Relaxed structures: Sb2S3

In Sb2S3, one Sb atom in 16 (site 3 of 4) was replaced by Si, Ge or Pb. All runs used one cell of 40 atoms, in which the atoms and the lattice relaxed.

Si substituting for Sb (site 3 of 4) in Sb2S3 (P-1), 1 in 16, spin-polarized, relaxed in r2SCAN+D3(BJ):
40
Lattice="6.2165 9.051 0.0822 6.074 -8.8302 0.2624 -4.0342 1.8344 -10.2947" pbc="T T T"
S -0.044 3.702 -9.046
S 6.164 3.87 -8.886
S 1.767 8.338 -8.912
S 1.614 -0.72 -8.77
Sb 2.191 2.805 -8.586
Sb 2.204 -5.991 -8.482
Sb -0.635 -1.634 -8.411
Sb 5.608 -1.494 -8.375
S 3.078 4.968 -7.799
S 3.05 -3.832 -7.648
S -1.481 0.466 -7.431
S 4.644 0.573 -7.427
Sb 5.074 4.102 -6.682
Sb 5.058 -4.713 -6.56
Sb 2.546 -0.296 -6.501
Sb 8.605 -0.067 -6.337
S 1.806 2.028 -6.26
S 5.884 -2.458 -6.129
S 7.968 2.28 -6.088
S 5.833 6.361 -6.108
S 0.383 -0.158 -3.868
S 2.466 4.614 -3.92
S 2.291 -4.266 -3.664
S 6.467 0.028 -3.718
Sb -0.345 2.157 -3.637
Sb 5.778 2.345 -3.411
Sb 3.226 6.88 -3.375
Si 3.079 -2.424 -2.935
S 3.607 1.522 -2.641
S 9.764 1.557 -2.497
S 5.087 -2.953 -2.433
S 5.205 5.99 -2.223
Sb 2.703 3.601 -1.672
Sb 5.928 -0.83 -1.464
Sb 6.165 8.133 -1.482
Sb 8.87 3.579 -1.414
S 6.531 -6.181 -1.084
S 2.226 -1.762 -1.079
S 6.61 2.693 -1.102
S 8.152 -1.71 -0.943

Si substituting for Sb (site 3 of 4) in Sb2S3 (P-1), 1 in 16, spin-polarized, relaxed in rVV10:
40
Lattice="6.382 9.0029 0.1398 6.1797 -8.7433 0.2718 -4.1724 1.7803 -10.3013" pbc="T T T"
S -0.116 3.676 -9.056
S 6.222 3.887 -8.863
S 1.791 8.264 -8.877
S 1.566 -0.729 -8.773
Sb 2.172 2.792 -8.59
Sb 2.15 -5.907 -8.521
Sb -0.731 -1.637 -8.405
Sb 5.688 -1.495 -8.362
S 3.1 4.984 -7.772
S 3.06 -3.724 -7.663
S -1.601 0.508 -7.407
S 4.657 0.604 -7.418
Sb 5.086 4.028 -6.605
Sb 5.047 -4.704 -6.513
Sb 2.553 -0.34 -6.451
Sb 8.728 -0.04 -6.237
S 1.796 2.029 -6.2
S 5.927 -2.429 -6.042
S 8.061 2.346 -6.002
S 5.897 6.308 -5.981
S 0.43 -0.222 -3.895
S 2.57 4.565 -3.948
S 2.355 -4.218 -3.736
S 6.643 0.009 -3.695
Sb -0.333 2.127 -3.68
Sb 5.911 2.359 -3.387
Sb 3.364 6.858 -3.359
Si 3.173 -2.377 -2.958
S 3.729 1.452 -2.594
S 10.018 1.513 -2.454
S 5.181 -2.99 -2.424
S 5.335 5.884 -2.149
Sb 2.772 3.57 -1.626
Sb 6.068 -0.855 -1.393
Sb 9.093 3.577 -1.357
Sb 6.354 8.05 -1.389
S 6.647 -6.111 -1.059
S 2.304 -1.797 -1.042
S 6.777 2.715 -1.033
S 8.343 -1.731 -0.873

Ge substituting for Sb (site 3 of 4) in Sb2S3 (P-1), 1 in 16, relaxed in r2SCAN+D3(BJ):
40
Lattice="6.0925 8.8953 -0.1395 6.2334 -8.8925 -0.0813 -3.6261 1.824 -10.1227" pbc="T T T"
S 6.028 3.705 -9.058
S -0.124 3.627 -8.969
S 1.533 8.151 -9.027
S 1.609 -0.812 -8.914
Sb 8.292 2.828 -8.761
Sb 5.549 -1.715 -8.668
Sb 2.13 2.738 -8.623
Sb -0.641 -1.703 -8.502
S 3.121 -3.97 -7.702
S 4.647 0.387 -7.732
S 3.009 4.862 -7.723
S -1.525 0.428 -7.632
Sb 8.71 -0.399 -6.87
Sb 5.193 -4.87 -6.77
Sb 5.091 4.012 -6.772
Sb 2.611 -0.467 -6.677
S 8.018 1.919 -6.491
S 5.984 -2.593 -6.389
S 1.879 1.849 -6.331
S 5.84 6.299 -6.348
S 6.852 -0.03 -4.004
S 2.781 4.479 -4.006
S 2.791 -4.491 -3.934
S 0.689 -0.034 -3.861
Sb 6.143 2.274 -3.589
Sb 3.537 6.762 -3.556
Ge 3.551 -2.401 -3.454
Sb -0.037 2.267 -3.483
S 5.62 -3.065 -2.78
S 10.229 1.405 -2.682
S 4.038 1.439 -2.642
S 5.604 5.854 -2.611
Sb 6.486 -0.987 -1.771
Sb 9.306 3.51 -1.786
Sb 3.186 3.56 -1.727
Sb 0.488 -0.953 -1.595
S 2.772 -1.819 -1.361
S 8.751 -1.848 -1.386
S 7.175 -6.234 -1.346
S 7.079 2.572 -1.337

Ge substituting for Sb (site 3 of 4) in Sb2S3 (P-1), 1 in 16, relaxed in rVV10:
40
Lattice="6.2724 8.6177 0.06 6.4729 -8.6542 -0.0532 -3.9441 1.6829 -10.2312" pbc="T T T"
S 1.47 -0.822 -8.972
S -0.33 3.488 -8.97
S 6.024 3.552 -8.96
S 1.371 7.835 -8.99
Sb 1.982 2.636 -8.674
Sb 8.329 2.661 -8.688
Sb 5.564 -1.798 -8.631
Sb -0.833 -1.727 -8.581
S 3.092 -3.863 -7.752
S 4.562 0.345 -7.75
S -1.839 0.407 -7.695
S 2.967 4.755 -7.674
Sb 5.094 -4.907 -6.683
Sb 2.5 -0.584 -6.679
Sb 8.789 -0.572 -6.74
Sb 4.985 3.732 -6.616
S 8.052 1.784 -6.357
S 1.752 1.777 -6.32
S 5.957 -2.61 -6.245
S 5.844 6.028 -6.145
S 2.946 -4.391 -4.061
S 2.855 4.306 -4.001
S 0.747 -0.107 -3.878
S 7.12 -0.127 -3.887
Ge 3.747 -2.205 -3.563
Sb -0.017 2.23 -3.482
Sb 6.378 2.222 -3.473
Sb 3.695 6.616 -3.494
S 5.757 -3.124 -2.661
S 4.25 1.282 -2.526
S 5.709 5.543 -2.469
S 10.646 1.257 -2.448
Sb 6.738 -1.072 -1.597
Sb 3.281 3.427 -1.639
Sb 9.624 3.432 -1.638
Sb 0.532 -1.008 -1.548
S 7.454 -6.151 -1.257
S 2.823 -1.919 -1.32
S 9.074 -1.882 -1.244
S 7.334 2.48 -1.181

Pb substituting for Sb (site 3 of 4) in Sb2S3 (P-1), 1 in 16, relaxed in r2SCAN+D3(BJ) (doubtful: the cells may differ in a second way, such as a distortion that only some of them made, so their differences needn't come from the stated change):
40
Lattice="6.3783 7.7774 0.6256 6.8148 -7.9501 -0.3872 -4.3009 0.985 -10.4419" pbc="T T T"
S 1.086 -1.263 -9.259
S 7.633 -1.158 -9.105
S -0.528 3.04 -8.975
S 5.867 3.23 -9.038
Sb 5.331 -2.035 -8.779
Sb 1.732 2.093 -8.652
Sb 8.274 1.825 -8.58
Sb 5.221 5.471 -8.22
S -2.829 0.476 -8.128
S 4.079 0.023 -7.994
S 3.091 -4.126 -7.914
Sb 4.991 -5.591 -7.306
S 2.626 4.039 -7.345
Sb 2.135 -1.169 -7.071
Sb 8.106 -1.203 -6.646
S 1.157 1.045 -6.512
S 7.132 1.097 -6.523
S 5.954 -2.573 -6.411
S 5.634 4.931 -5.812
Sb 4.142 2.941 -5.727
S 3.37 -4.615 -4.408
Pb 4.179 -1.71 -4.087
S 2.816 3.775 -3.792
S 1.251 -0.348 -3.728
S 8.055 -0.196 -3.706
Sb 7.377 2.215 -3.512
Sb 0.219 1.832 -3.211
S 6.206 -3.054 -2.842
Sb 4.047 6.39 -2.82
S 4.895 0.834 -2.749
S 5.821 4.801 -2.01
Sb 3.732 -4.815 -1.874
S 11.572 0.44 -1.723
Sb 3.664 2.655 -1.656
Sb 7.209 -1.195 -1.608
S 3.134 -2.35 -1.461
Sb 0.847 -1.287 -1.475
S 9.457 -2.284 -1.296
S 7.812 2.142 -1.065
S 1.35 1.922 -1.047

Pb substituting for Sb (site 3 of 4) in Sb2S3 (P-1), 1 in 16, relaxed in rVV10 (doubtful: the cells may differ in a second way, such as a distortion that only some of them made, so their differences needn't come from the stated change):
40
Lattice="6.5489 7.7496 0.7863 6.9504 -7.9019 -0.2568 -4.6271 0.952 -10.6053" pbc="T T T"
S 0.965 -1.257 -9.328
S -0.696 3.048 -9.131
S 7.559 -1.081 -9.042
S 5.724 3.139 -8.833
Sb 1.591 2.008 -8.674
Sb 5.233 -2.013 -8.633
Sb 8.068 1.983 -8.493
S -3.055 0.362 -8.389
Sb 5.159 5.594 -8.203
S 2.923 -4.055 -7.919
S 3.892 -0.018 -7.586
Sb 4.849 -5.654 -7.352
S 2.538 4.007 -7.378
Sb 1.789 -1.277 -6.961
Sb 8.203 -1.212 -6.578
S 0.762 1.024 -6.526
S 6.025 -2.701 -6.309
S 7.126 1.099 -6.339
Sb 4.178 2.937 -5.768
S 5.474 5.109 -5.688
S 3.433 -4.589 -4.404
Pb 4.294 -1.682 -4.134
S 1.341 -0.381 -3.754
S 2.764 3.69 -3.774
S 8.296 -0.212 -3.576
Sb 7.512 2.226 -3.361
Sb 0.325 1.895 -3.273
S 6.31 -3.096 -2.753
S 5.065 0.836 -2.702
Sb 4.142 6.392 -2.7
Sb 3.776 -4.811 -1.856
S 5.951 4.726 -1.911
Sb 3.725 2.657 -1.568
Sb 7.33 -1.216 -1.474
S 11.878 0.446 -1.465
S 3.208 -2.293 -1.356
Sb 0.845 -1.279 -1.444
S 9.626 -2.308 -1.038
S 1.36 1.834 -0.992
S 7.956 2.116 -0.852
